Relaxed structures from a DFT study of hexafluoroacetylacetone (enol) adsorbed on Si0.5Ge0.5(100)-(2×1), with one H on each dimer atom

They can include metastable forms and reference structures, such as a clean host or a free molecule. Learned potentials proposed many of the starting structures, and made any amorphous part.

A slab (C5F6Ge28H26O2Si28), relaxed in r2SCAN+rVV10 with the first 32 atoms held:
95
Lattice="11.0667 0 0 0 11.0667 0 0 0 32" pbc="T T F"
H 3.598 0.842 5.015
H 9.121 0.841 5.006
H 4.704 1.916 5.021
H 10.257 1.954 5.036
H 0.807 3.582 5.037
H 6.372 3.599 5.017
H 1.93 4.685 5.029
H 7.483 4.721 5.046
H 9.133 6.326 5.044
H 3.584 6.371 5
H 4.724 7.489 5.036
H 10.237 7.505 5.044
H 0.831 9.102 5.049
H 6.342 9.119 5.042
H 1.928 10.234 5.017
H 7.467 10.225 5.018
Ge 2.767 0 5.959
Ge 8.3 0 5.959
Si 0 2.767 5.959
Ge 5.533 2.767 5.959
Ge 2.767 5.533 5.959
Si 8.3 5.533 5.959
Si 0 8.3 5.959
Si 5.533 8.3 5.959
Si 1.383 1.383 7.343
Ge 6.917 1.383 7.343
Si 4.15 4.15 7.343
Ge 9.683 4.15 7.343
Si 1.383 6.917 7.343
Si 6.917 6.917 7.343
Ge 4.15 9.683 7.343
Ge 9.683 9.683 7.343
Si 2.725 2.808 8.675
Si 0.051 5.513 8.703
Ge 5.532 5.534 8.722
Ge 2.753 8.277 8.741
Si 8.258 8.304 8.688
Si 5.55 11.047 8.714
Ge 11.063 0.045 8.76
Ge 8.331 2.741 8.786
Ge 4.119 1.385 9.985
Ge 9.667 6.902 9.984
Si 1.369 4.13 10.136
Si 6.932 4.163 10.06
Si 1.394 9.699 10.054
Si 9.713 1.399 10.228
Ge 4.16 6.919 10.223
Ge 6.905 9.667 10.17
Si 2.769 11.054 11.349
Ge 5.535 2.775 11.369
Si 8.28 5.546 11.351
Ge 11.054 8.324 11.365
Si 0.036 2.767 11.575
Ge 2.726 5.495 11.623
Si 5.535 8.306 11.64
Ge 8.34 11.059 11.637
Si 1.454 1.283 12.809
Ge 9.634 4.244 12.843
Si 6.99 6.84 12.838
Si 4.078 9.776 12.835
Ge 6.83 1.437 12.938
Ge 1.284 6.99 12.937
Si 9.78 9.609 12.912
Ge 4.225 4.078 12.953
Si 4.994 0.453 14.112
Ge 3.254 2.17 14.13
Si 6.076 5.073 14.106
Si 10.515 6.055 14.135
Ge 8.793 7.786 14.118
Ge 2.266 8.882 14.128
Si 0.509 10.595 14.069
Ge 7.787 3.325 14.154
H 5.337 0.039 15.504
H 5.755 5.495 15.5
H 10.829 5.654 15.536
H 8.363 8.154 15.547
H 0.166 11.016 15.46
H 2.79 2.491 15.559
H 8.213 3.005 15.594
H 2.672 8.559 15.573
F 2.654 5.536 15.762
C 2.554 5.45 17.105
F 1.652 4.5 17.387
F 7.022 1.722 17.62
F 2.103 6.612 17.564
H 3.555 2.954 17.692
C 3.943 5.112 17.679
C 4.274 3.737 17.862
O 4.716 6.05 17.895
C 5.55 3.445 18.248
F 5.039 1.142 18.276
H 6.033 5.23 18.301
C 6.028 2.021 18.466
O 6.477 4.336 18.468
F 6.489 1.872 19.714

A slab (C5F6Ge28H26O2Si28), relaxed in r2SCAN+rVV10 with the first 32 atoms held:
95
Lattice="11.0667 0 0 0 11.0667 0 0 0 32" pbc="T T F"
H 3.598 0.842 5.015
H 9.121 0.841 5.006
H 4.704 1.916 5.021
H 10.257 1.954 5.036
H 0.807 3.582 5.037
H 6.372 3.599 5.017
H 1.93 4.685 5.029
H 7.483 4.721 5.046
H 9.133 6.326 5.044
H 3.584 6.371 5
H 4.724 7.489 5.036
H 10.237 7.505 5.044
H 0.831 9.102 5.049
H 6.342 9.119 5.042
H 1.928 10.234 5.017
H 7.467 10.225 5.018
Ge 2.767 0 5.959
Ge 8.3 0 5.959
Si 0 2.767 5.959
Ge 5.533 2.767 5.959
Ge 2.767 5.533 5.959
Si 8.3 5.533 5.959
Si 0 8.3 5.959
Si 5.533 8.3 5.959
Si 1.383 1.383 7.343
Ge 6.917 1.383 7.343
Si 4.15 4.15 7.343
Ge 9.683 4.15 7.343
Si 1.383 6.917 7.343
Si 6.917 6.917 7.343
Ge 4.15 9.683 7.343
Ge 9.683 9.683 7.343
Si 2.724 2.808 8.674
Si 0.05 5.513 8.703
Ge 5.533 5.534 8.721
Ge 2.752 8.279 8.742
Si 8.259 8.304 8.689
Si 5.551 11.047 8.714
Ge 11.062 0.046 8.761
Ge 8.332 2.739 8.786
Ge 4.12 1.386 9.983
Ge 9.666 6.901 9.987
Si 1.366 4.128 10.135
Si 6.932 4.16 10.057
Si 1.393 9.701 10.056
Si 9.712 1.397 10.232
Ge 4.162 6.92 10.22
Ge 6.909 9.669 10.171
Si 2.769 11.059 11.349
Ge 5.537 2.774 11.367
Si 8.28 5.54 11.35
Ge 11.051 8.326 11.368
Si 0.034 2.764 11.578
Ge 2.729 5.493 11.614
Si 5.537 8.308 11.636
Ge 8.337 11.062 11.645
Si 1.459 1.288 12.814
Ge 9.628 4.237 12.848
Si 6.986 6.834 12.831
Si 4.083 9.781 12.829
Ge 6.826 1.442 12.945
Ge 4.225 4.077 12.945
Ge 1.288 6.986 12.93
Si 9.78 9.61 12.921
Si 4.985 0.461 14.112
Ge 3.252 2.182 14.142
Si 6.064 5.08 14.11
Si 10.525 6.045 14.133
Ge 8.796 7.771 14.107
Ge 2.275 8.877 14.118
Si 0.521 10.588 14.065
Ge 7.777 3.331 14.165
H 5.311 0.043 15.506
H 5.72 5.501 15.5
H 10.855 5.647 15.532
H 8.335 8.117 15.53
H 0.203 11.013 15.459
H 2.82 2.522 15.577
H 8.194 3.009 15.607
H 2.69 8.556 15.561
F 8.195 0.019 15.776
C 8.113 10.976 17.119
F 7.22 10.016 17.396
F 7.659 1.06 17.603
F 1.52 7.255 17.591
H 9.129 8.481 17.709
C 9.51 10.64 17.671
O 10.285 0.515 17.868
C 9.848 9.268 17.86
C 0.063 8.985 18.233
F 10.625 6.682 18.314
H 0.539 10.772 18.26
O 0.99 9.881 18.432
C 0.55 7.564 18.461
F 1.047 7.437 19.697

A slab (C5F6Ge28H26O2Si28), relaxed in r2SCAN+rVV10 with the first 32 atoms held:
95
Lattice="11.0667 0 0 0 11.0667 0 0 0 32" pbc="T T F"
H 3.598 0.842 5.015
H 9.121 0.841 5.006
H 4.704 1.916 5.021
H 10.257 1.954 5.036
H 0.807 3.582 5.037
H 6.372 3.599 5.017
H 1.93 4.685 5.029
H 7.483 4.721 5.046
H 9.133 6.326 5.044
H 3.584 6.371 5
H 4.724 7.489 5.036
H 10.237 7.505 5.044
H 0.831 9.102 5.049
H 6.342 9.119 5.042
H 1.928 10.234 5.017
H 7.467 10.225 5.018
Ge 2.767 0 5.959
Ge 8.3 0 5.959
Si 0 2.767 5.959
Ge 5.533 2.767 5.959
Ge 2.767 5.533 5.959
Si 8.3 5.533 5.959
Si 0 8.3 5.959
Si 5.533 8.3 5.959
Si 1.383 1.383 7.343
Ge 6.917 1.383 7.343
Si 4.15 4.15 7.343
Ge 9.683 4.15 7.343
Si 1.383 6.917 7.343
Si 6.917 6.917 7.343
Ge 4.15 9.683 7.343
Ge 9.683 9.683 7.343
Si 2.724 2.808 8.675
Si 0.052 5.512 8.702
Ge 5.532 5.534 8.721
Ge 2.753 8.278 8.742
Si 8.259 8.303 8.688
Si 5.55 11.048 8.714
Ge 11.064 0.045 8.761
Ge 8.333 2.74 8.787
Ge 4.119 1.385 9.985
Ge 9.67 6.901 9.984
Si 1.368 4.128 10.137
Si 6.932 4.162 10.058
Si 1.396 9.701 10.058
Si 9.716 1.399 10.23
Ge 4.159 6.918 10.222
Ge 6.907 9.669 10.168
Si 8.284 5.543 11.348
Ge 5.534 2.776 11.366
Ge 11.055 8.323 11.367
Si 2.769 11.059 11.354
Si 0.038 2.765 11.582
Ge 2.727 5.492 11.622
Si 5.536 8.308 11.633
Ge 8.341 11.06 11.636
Si 1.462 1.288 12.824
Ge 9.631 4.24 12.847
Si 6.993 6.843 12.826
Si 4.084 9.777 12.832
Ge 6.829 1.438 12.933
Ge 1.282 6.983 12.939
Si 9.781 9.609 12.912
Ge 4.222 4.073 12.952
Si 4.997 0.454 14.111
Si 6.074 5.081 14.088
Si 10.51 6.053 14.137
Ge 8.791 7.785 14.115
Ge 2.267 8.881 14.118
Si 0.51 10.594 14.072
Ge 3.261 2.172 14.152
Ge 7.779 3.326 14.157
H 5.347 0.037 15.5
H 5.753 5.527 15.472
H 10.814 5.65 15.54
H 8.362 8.149 15.543
H 0.169 11.003 15.467
H 2.837 2.495 15.592
H 8.18 2.997 15.605
H 2.681 8.561 15.564
F 2.544 5.361 15.761
C 2.546 5.542 17.097
F 6.322 9.085 17.306
F 1.842 6.645 17.365
C 3.98 5.668 17.575
F 1.932 4.5 17.654
O 4.59 4.517 17.677
H 4.012 7.795 17.679
C 4.571 6.878 17.787
H 5.546 4.745 17.92
C 5.961 6.881 18.11
O 6.648 5.864 18.235
C 6.624 8.257 18.322
F 7.942 8.162 18.415
F 6.152 8.813 19.452

A slab (C5F6Ge28H26O2Si28), relaxed in r2SCAN+rVV10 with the first 32 atoms held:
95
Lattice="11.0667 0 0 0 11.0667 0 0 0 32" pbc="T T F"
H 3.598 0.842 5.015
H 9.121 0.841 5.006
H 4.704 1.916 5.021
H 10.257 1.954 5.036
H 0.807 3.582 5.037
H 6.372 3.599 5.017
H 1.93 4.685 5.029
H 7.483 4.721 5.046
H 9.133 6.326 5.044
H 3.584 6.371 5
H 4.724 7.489 5.036
H 10.237 7.505 5.044
H 0.831 9.102 5.049
H 6.342 9.119 5.042
H 1.928 10.234 5.017
H 7.467 10.225 5.018
Ge 2.767 0 5.959
Ge 8.3 0 5.959
Si 0 2.767 5.959
Ge 5.533 2.767 5.959
Ge 2.767 5.533 5.959
Si 8.3 5.533 5.959
Si 0 8.3 5.959
Si 5.533 8.3 5.959
Si 1.383 1.383 7.343
Ge 6.917 1.383 7.343
Si 4.15 4.15 7.343
Ge 9.683 4.15 7.343
Si 1.383 6.917 7.343
Si 6.917 6.917 7.343
Ge 4.15 9.683 7.343
Ge 9.683 9.683 7.343
Si 2.726 2.807 8.675
Si 0.052 5.513 8.703
Ge 5.532 5.534 8.72
Ge 2.754 8.277 8.742
Si 8.258 8.303 8.689
Si 5.55 11.047 8.715
Ge 11.065 0.044 8.76
Ge 8.332 2.74 8.786
Ge 4.119 1.385 9.986
Ge 9.668 6.901 9.985
Si 1.372 4.13 10.136
Si 6.931 4.162 10.057
Si 1.396 9.701 10.056
Si 9.715 1.397 10.227
Ge 4.163 6.919 10.223
Ge 6.905 9.666 10.17
Si 8.278 5.544 11.348
Ge 5.535 2.777 11.368
Ge 11.055 8.324 11.365
Si 2.769 11.056 11.354
Si 0.039 2.763 11.573
Ge 2.733 5.493 11.623
Si 5.537 8.306 11.642
Ge 8.34 11.057 11.635
Si 1.457 1.288 12.816
Ge 9.632 4.234 12.834
Si 6.993 6.837 12.839
Si 4.079 9.775 12.839
Ge 6.831 1.437 12.933
Ge 1.292 6.991 12.934
Si 9.782 9.609 12.912
Ge 4.233 4.08 12.958
Si 4.996 0.455 14.111
Ge 3.259 2.175 14.138
Si 6.084 5.075 14.114
Si 10.517 6.048 14.112
Ge 8.798 7.783 14.118
Ge 2.262 8.887 14.131
Si 0.507 10.598 14.07
Ge 7.787 3.321 14.154
H 5.343 0.044 15.503
H 5.779 5.492 15.512
H 10.832 5.62 15.503
H 0.163 11.011 15.463
H 2.818 2.498 15.576
H 8.198 2.986 15.596
H 8.378 8.141 15.552
H 2.658 8.572 15.58
F 3.011 5.759 15.724
C 3.042 5.572 17.06
F 10.345 2.021 17.257
F 3.759 4.472 17.304
H 1.605 3.305 17.637
C 1.621 5.432 17.569
F 3.662 6.615 17.607
O 1.006 6.577 17.704
C 1.043 4.215 17.772
H 0.058 6.339 17.966
C 10.725 4.197 18.122
C 10.075 2.812 18.31
O 10.035 5.207 18.282
F 8.76 2.897 18.451
F 10.586 2.219 19.404

A slab (C5F6Ge28H26O2Si28), relaxed in r2SCAN+rVV10 with the first 32 atoms held:
95
Lattice="11.0667 0 0 0 11.0667 0 0 0 32" pbc="T T F"
H 3.598 0.842 5.015
H 9.121 0.841 5.006
H 4.704 1.916 5.021
H 10.257 1.954 5.036
H 0.807 3.582 5.037
H 6.372 3.599 5.017
H 1.93 4.685 5.029
H 7.483 4.721 5.046
H 9.133 6.326 5.044
H 3.584 6.371 5
H 4.724 7.489 5.036
H 10.237 7.505 5.044
H 0.831 9.102 5.049
H 6.342 9.119 5.042
H 1.928 10.234 5.017
H 7.467 10.225 5.018
Ge 2.767 0 5.959
Ge 8.3 0 5.959
Si 0 2.767 5.959
Ge 5.533 2.767 5.959
Ge 2.767 5.533 5.959
Si 8.3 5.533 5.959
Si 0 8.3 5.959
Si 5.533 8.3 5.959
Si 1.383 1.383 7.343
Ge 6.917 1.383 7.343
Si 4.15 4.15 7.343
Ge 9.683 4.15 7.343
Si 1.383 6.917 7.343
Si 6.917 6.917 7.343
Ge 4.15 9.683 7.343
Ge 9.683 9.683 7.343
Si 2.726 2.806 8.673
Si 0.048 5.513 8.701
Ge 5.534 5.534 8.722
Ge 2.755 8.277 8.742
Si 8.256 8.303 8.687
Si 5.549 11.049 8.714
Ge 11.065 0.044 8.761
Ge 8.333 2.739 8.788
Ge 4.119 1.387 9.988
Ge 9.662 6.9 9.984
Si 1.368 4.128 10.128
Si 6.935 4.163 10.062
Si 1.399 9.701 10.056
Si 9.714 1.395 10.231
Ge 4.166 6.922 10.223
Ge 6.903 9.666 10.167
Ge 5.54 2.775 11.371
Si 8.281 5.543 11.36
Ge 11.051 8.324 11.358
Si 2.774 11.053 11.357
Si 0.044 2.761 11.572
Ge 2.728 5.492 11.608
Si 5.537 8.312 11.646
Ge 8.338 11.05 11.635
Si 1.461 1.286 12.814
Ge 9.649 4.236 12.843
Si 6.996 6.853 12.849
Ge 6.824 1.42 12.935
Ge 1.286 6.986 12.92
Si 9.778 9.601 12.911
Si 4.084 9.78 12.852
Ge 4.211 4.074 12.953
Si 4.991 0.458 14.137
Ge 7.806 3.297 14.135
Si 6.098 5.043 14.074
Si 10.533 6.046 14.135
Ge 8.809 7.778 14.136
Ge 2.252 8.885 14.116
Si 0.5 10.599 14.064
Ge 3.25 2.172 14.152
H 3.979 6.313 15.405
H 5.345 0.054 15.527
H 10.88 5.642 15.529
H 0.162 11.008 15.459
H 2.793 2.528 15.57
H 8.179 2.999 15.599
H 8.399 8.148 15.565
H 2.617 8.549 15.567
O 5.819 5.376 15.696
F 5.601 8.146 15.989
C 4.649 5.99 16.218
H 6.122 4.039 16.914
C 5.11 7.28 16.902
C 3.911 5.087 17.15
H 2.895 5.36 17.395
O 5.642 3.451 17.524
F 4.09 7.885 17.526
C 4.415 3.97 17.686
F 6.071 7.05 17.8
F 3.539 1.831 18.117
C 3.597 3.087 18.597
F 2.34 3.528 18.734
F 4.146 3.02 19.819

A slab (C5F6Ge28H26O2Si28), relaxed in r2SCAN+rVV10 with the first 32 atoms held:
95
Lattice="11.0667 0 0 0 11.0667 0 0 0 32" pbc="T T F"
H 3.598 0.842 5.015
H 9.121 0.841 5.006
H 4.704 1.916 5.021
H 10.257 1.954 5.036
H 0.807 3.582 5.037
H 6.372 3.599 5.017
H 1.93 4.685 5.029
H 7.483 4.721 5.046
H 9.133 6.326 5.044
H 3.584 6.371 5
H 4.724 7.489 5.036
H 10.237 7.505 5.044
H 0.831 9.102 5.049
H 6.342 9.119 5.042
H 1.928 10.234 5.017
H 7.467 10.225 5.018
Ge 2.767 0 5.959
Ge 8.3 0 5.959
Si 0 2.767 5.959
Ge 5.533 2.767 5.959
Ge 2.767 5.533 5.959
Si 8.3 5.533 5.959
Si 0 8.3 5.959
Si 5.533 8.3 5.959
Si 1.383 1.383 7.343
Ge 6.917 1.383 7.343
Si 4.15 4.15 7.343
Ge 9.683 4.15 7.343
Si 1.383 6.917 7.343
Si 6.917 6.917 7.343
Ge 4.15 9.683 7.343
Ge 9.683 9.683 7.343
Si 2.726 2.805 8.675
Si 0.051 5.512 8.701
Ge 5.533 5.535 8.721
Ge 2.753 8.279 8.742
Si 8.256 8.304 8.689
Si 5.548 11.049 8.715
Ge 11.066 0.044 8.762
Ge 8.334 2.737 8.786
Ge 4.117 1.383 9.99
Ge 9.667 6.901 9.981
Si 1.367 4.127 10.132
Si 6.934 4.16 10.055
Si 1.399 9.702 10.06
Si 9.714 1.395 10.231
Ge 4.164 6.923 10.222
Ge 6.903 9.669 10.169
Si 8.286 5.536 11.347
Ge 5.54 2.775 11.366
Ge 11.052 8.324 11.361
Si 2.774 11.052 11.367
Si 0.042 2.759 11.577
Ge 2.727 5.495 11.61
Si 5.534 8.314 11.645
Ge 8.338 11.055 11.64
Si 1.46 1.285 12.824
Ge 9.64 4.234 12.843
Si 7 6.844 12.824
Ge 6.817 1.426 12.938
Ge 4.212 4.071 12.944
Ge 1.288 6.989 12.925
Si 9.78 9.604 12.912
Si 4.083 9.778 12.864
Si 4.989 0.462 14.142
Si 6.076 5.06 14.07
Si 10.529 6.045 14.129
Ge 8.804 7.774 14.12
Ge 2.256 8.876 14.135
Si 0.504 10.592 14.073
Ge 3.251 2.179 14.157
Ge 7.797 3.302 14.15
H 5.342 0.076 15.534
H 10.863 5.643 15.527
H 0.156 11.003 15.465
H 2.81 2.541 15.581
H 8.215 2.961 15.591
O 5.609 5.623 15.589
H 5.202 7.366 15.612
H 8.387 8.133 15.551
H 2.628 8.527 15.582
O 5.376 8.212 16.066
H 7.279 4.967 16.639
C 6.293 5.425 16.815
F 5.427 3.225 16.893
C 6.045 7.896 17.19
F 7.12 9.983 17.296
C 5.503 4.372 17.599
C 6.459 6.69 17.588
F 4.254 4.768 17.86
C 6.328 9.141 17.991
F 5.195 9.805 18.267
H 6.989 6.615 18.527
F 6.111 4.097 18.762
F 6.941 8.873 19.149

The free adsorbate (C5F6H2O2), relaxed in r2SCAN+rVV10:
15
C5F6H2O2
O 0.169 2.073 0.094
C -0.588 1.142 -0.195
C -0.247 -0.238 -0.073
C 1.002 -0.536 0.386
O 1.897 0.354 0.722
C 1.5 -1.96 0.555
F 2.567 -2.175 -0.224
F 0.557 -2.848 0.228
F 1.862 -2.179 1.824
C -1.986 1.473 -0.752
F -2.928 0.748 -0.123
F -2.28 2.757 -0.617
F -2.035 1.157 -2.059
H -0.944 -1.018 -0.332
H 1.454 1.249 0.564
